Relaxed structures: Fm-3m TiN(100) on P4/mmm TiAlN2(001) [rock salt (100)]

5 cells of TiN(100) on 5 of TiAlN2(001), with [03-1] along [120]; the film is strained by −2.3% and −2.3% in the plane and +1.0% along its normal. The learned potential PET-MAD placed the film on the substrate, for up to three pairs of terminations. DFT then relaxed up to 6 Å on each side of the interface, with the rest of the substrate held and the rest of the film rigid, and the same atoms of each slab alone.

The interface (15 Al, 60 N and 45 Ti atoms), relaxed in r2SCAN+rVV10:
120
Lattice="2.9234 5.8468 0 -5.8468 2.9234 0 0 0 38.4" pbc="T T F"
N -1.466 1.462 7.239
N -4.39 4.386 7.239
N -1.466 4.386 7.239
N 1.457 4.385 7.239
N -1.466 7.309 7.239
Al 0 0.003 7.326
Al -2.924 2.926 7.326
Al 0 2.926 7.326
Al -2.924 5.849 7.326
Al 0 5.849 7.326
N -0.001 0 9.404
Ti -1.462 1.462 9.398
N -2.924 2.923 9.404
N -0.001 2.923 9.404
Ti -4.386 4.385 9.398
Ti -1.462 4.385 9.398
Ti 1.461 4.385 9.398
N -2.924 5.846 9.404
N -0.001 5.846 9.404
Ti -1.462 7.308 9.398
Al 0 0 11.482
N -1.462 1.462 11.482
Al -2.923 2.923 11.482
Al 0 2.923 11.482
N -4.385 4.385 11.482
N -1.462 4.385 11.482
N 1.462 4.385 11.482
Al -2.923 5.847 11.482
Al 0 5.847 11.482
N -1.462 7.308 11.482
N -0.001 0.001 13.561
Ti -1.461 1.464 13.578
N -2.925 2.923 13.561
N 0 2.923 13.561
Ti -4.386 4.385 13.558
Ti -1.464 4.382 13.578
Ti 1.464 4.383 13.578
N -2.924 5.845 13.561
N -0.001 5.846 13.561
Ti -1.465 7.309 13.579
N -4.386 4.384 15.633
N -1.472 1.45 15.66
Al 0.03 2.891 15.695
Al -5.817 2.953 15.694
Al -2.955 2.955 15.694
N -1.455 4.394 15.661
N 1.45 4.393 15.661
Al -2.957 5.815 15.695
Al -0.002 5.844 15.661
N -1.452 7.299 15.66
N 0.001 0.01 17.648
N -2.937 2.924 17.649
N 0.009 2.92 17.648
N -2.927 5.834 17.649
Ti -1.49 1.48 17.754
Ti -1.439 4.363 17.759
Ti 1.481 4.409 17.76
N -0.003 5.845 17.82
Ti -1.482 7.282 17.753
Ti -4.389 4.384 18.113
N -4.401 4.374 20.212
N -2.629 2.026 20.392
N -0.328 3.798 20.391
N 2.021 5.523 20.388
Ti -0.016 5.836 20.385
N -2.054 6.146 20.395
Ti -0.608 1.746 20.56
Ti 1.741 3.505 20.56
Ti -2.346 4.078 20.559
Ti -1.774 8.166 20.559
N -0.017 5.834 22.524
N -0.604 1.746 22.56
Ti -2.649 2.018 22.57
N 1.741 3.498 22.56
Ti -0.309 3.804 22.57
N -2.353 4.077 22.56
Ti -4.402 4.373 22.556
Ti 2.013 5.543 22.57
Ti -2.047 6.127 22.57
N -1.774 8.171 22.56
Ti -0.605 1.738 24.662
N -2.647 2.036 24.708
Ti 1.733 3.501 24.662
N -0.309 3.787 24.708
Ti -2.351 4.085 24.663
N -4.401 4.373 24.692
N 2.032 5.543 24.708
Ti -0.016 5.835 24.691
N -2.064 6.127 24.708
Ti -1.766 8.169 24.663
N -0.6 1.742 26.806
Ti -2.648 2.035 26.839
N 1.738 3.496 26.806
Ti -0.309 3.789 26.839
N -2.354 4.081 26.806
Ti -4.402 4.374 26.839
Ti 2.03 5.543 26.839
N -0.016 5.835 26.806
Ti -2.063 6.128 26.839
N -1.77 8.173 26.806
Ti -0.604 1.74 28.93
Ti 1.734 3.494 28.93
Ti -2.358 4.079 28.93
Ti -0.02 5.833 28.93
Ti -1.774 8.171 28.93
N -2.649 2.032 28.953
N -0.31 3.786 28.953
N -4.403 4.371 28.953
N 2.028 5.54 28.953
N -2.064 6.125 28.953
Ti -2.649 2.032 30.956
Ti -0.31 3.786 30.956
Ti -4.403 4.371 30.956
Ti 2.029 5.54 30.956
Ti -2.064 6.125 30.956
N -0.602 1.742 31.166
N 1.737 3.496 31.166
N -2.356 4.08 31.166
N -0.017 5.835 31.166
N -1.771 8.173 31.166

The strained slab of Fm-3m TiN(100) alone (30 N and 30 Ti atoms), relaxed in r2SCAN+rVV10:
60
Lattice="2.9234 5.8468 0 -5.8468 2.9234 0 0 0 24" pbc="T T F"
N -2.651 2.033 6.606
N -0.313 3.787 6.606
N -4.405 4.371 6.606
N 2.026 5.541 6.606
N -2.067 6.125 6.606
Ti -0.605 1.74 6.802
Ti 1.734 3.494 6.802
Ti -2.359 4.079 6.802
Ti -0.02 5.833 6.802
Ti -1.774 8.172 6.802
N -0.605 1.74 8.786
Ti -2.651 2.033 8.833
N 1.734 3.494 8.786
Ti -0.313 3.787 8.833
N -2.359 4.079 8.786
Ti -4.405 4.371 8.833
Ti 2.026 5.541 8.833
N -0.02 5.833 8.786
Ti -2.067 6.125 8.833
N -1.774 8.172 8.786
Ti -0.605 1.74 10.886
Ti 1.734 3.494 10.886
Ti -2.359 4.079 10.886
Ti -0.021 5.833 10.886
Ti -1.774 8.172 10.886
N -2.651 2.033 10.961
N -0.313 3.787 10.961
N -4.405 4.371 10.962
N 2.026 5.541 10.961
N -2.067 6.125 10.961
N -0.604 1.74 13.052
Ti -2.652 2.033 13.086
N 1.735 3.494 13.052
Ti -0.313 3.787 13.086
N -2.358 4.079 13.052
Ti -4.406 4.372 13.086
Ti 2.026 5.541 13.086
N -0.02 5.833 13.052
Ti -2.067 6.126 13.086
N -1.774 8.171 13.052
Ti -0.608 1.738 15.177
N -2.653 2.03 15.199
Ti 1.73 3.492 15.177
N -0.314 3.784 15.199
Ti -2.362 4.077 15.177
N -4.407 4.369 15.199
N 2.024 5.538 15.199
Ti -0.024 5.831 15.177
N -2.068 6.123 15.199
Ti -1.778 8.169 15.177
Ti -2.653 2.03 17.203
Ti -0.314 3.784 17.203
Ti -4.407 4.369 17.203
Ti 2.025 5.538 17.203
Ti -2.068 6.123 17.203
N -0.605 1.74 17.413
N 1.733 3.494 17.413
N -2.359 4.079 17.413
N -0.021 5.832 17.413
N -1.775 8.171 17.413

The interface (15 Al, 60 N and 45 Ti atoms), relaxed in r2SCAN+rVV10:
120
Lattice="2.9234 5.8468 0 -5.8468 2.9234 0 0 0 38.4" pbc="T T F"
N -2.929 2.923 7.213
N -0.005 2.923 7.213
N -2.929 5.846 7.213
N -0.005 5.846 7.213
N 2.918 5.846 7.213
Ti -1.467 1.46 7.263
Ti -4.39 4.384 7.263
Ti -1.467 4.384 7.263
Ti 1.457 4.384 7.263
Ti -1.467 7.307 7.263
Al 0 0 9.27
N -1.463 1.462 9.271
Al -2.923 2.924 9.27
Al 0 2.923 9.27
N -4.386 4.385 9.271
N -1.463 4.385 9.271
N 1.461 4.385 9.271
Al -2.923 5.847 9.27
Al 0 5.847 9.27
N -1.463 7.309 9.271
N 0 0 11.35
Ti -1.462 1.462 11.35
N -2.923 2.923 11.35
N 0 2.923 11.35
Ti -4.385 4.385 11.35
Ti -1.462 4.385 11.35
Ti 1.462 4.385 11.35
N -2.923 5.847 11.35
N 0 5.847 11.35
Ti -1.462 7.308 11.35
N -1.451 1.468 13.438
N -1.473 4.379 13.438
N 1.468 4.374 13.438
Al 0 5.847 13.427
N -1.468 7.319 13.438
Al -2.918 2.926 13.467
Al -0.005 2.921 13.466
N -4.385 4.385 13.452
Al -2.926 5.852 13.466
Al -2.921 8.765 13.466
N 0 5.847 15.424
Ti -4.386 4.385 15.548
Ti -1.516 1.432 15.578
N -5.831 2.925 15.55
N -2.925 2.939 15.551
N 0.001 2.908 15.551
Ti -1.408 4.414 15.578
Ti 1.432 4.439 15.578
N -2.939 5.845 15.55
Ti -1.433 7.254 15.578
N -1.48 1.469 17.648
Al -2.909 2.941 17.601
Al -0.015 2.905 17.601
N -1.444 4.378 17.648
N 1.468 4.402 17.648
Al -2.941 5.861 17.601
N -1.469 7.291 17.648
Al -2.906 8.755 17.601
N -4.386 4.385 17.779
Al -0.001 5.847 18.083
N -0.002 5.847 20.052
N -0.585 1.767 20.444
N -2.342 4.08 20.444
Ti -4.387 4.385 20.448
N -4.082 6.43 20.444
N -1.769 8.187 20.444
Ti -2.628 2.058 20.577
Ti -0.299 3.789 20.577
Ti 2.056 5.549 20.577
Ti -2.06 6.144 20.577
N -4.387 4.385 22.546
Ti -0.573 1.762 22.602
N -2.635 2.045 22.569
Ti -4.687 2.353 22.602
N -0.292 3.802 22.569
Ti -2.355 4.085 22.602
N 2.043 5.557 22.569
N -2.047 6.137 22.569
Ti -4.087 6.418 22.602
Ti -0.002 5.847 22.667
N -0.586 1.753 24.742
Ti -2.634 2.044 24.674
N -4.679 2.339 24.742
N 1.752 3.508 24.742
Ti -0.294 3.802 24.674
N -2.341 4.093 24.742
Ti -4.387 4.385 24.686
Ti 2.042 5.555 24.674
N -0.002 5.847 24.738
Ti -2.047 6.138 24.674
N -2.632 2.046 26.832
N -0.294 3.8 26.832
N -4.386 4.384 26.832
N 2.045 5.554 26.832
N -2.048 6.138 26.832
Ti -0.587 1.754 26.866
Ti 1.752 3.508 26.866
Ti -2.341 4.093 26.866
Ti -0.002 5.847 26.866
Ti -1.756 8.186 26.866
N -0.588 1.751 28.979
Ti -2.636 2.044 28.957
N 1.75 3.505 28.979
Ti -0.298 3.798 28.957
N -2.342 4.09 28.979
Ti -4.39 4.382 28.957
Ti 2.041 5.552 28.957
N -0.004 5.844 28.979
Ti -2.052 6.136 28.957
N -1.758 8.183 28.979
Ti -0.588 1.751 30.983
Ti 1.751 3.505 30.983
Ti -2.342 4.09 30.983
Ti -0.003 5.844 30.983
Ti -1.757 8.182 30.983
N -2.634 2.046 31.193
N -0.295 3.8 31.193
N -4.388 4.384 31.193
N 2.044 5.554 31.193
N -2.049 6.138 31.193
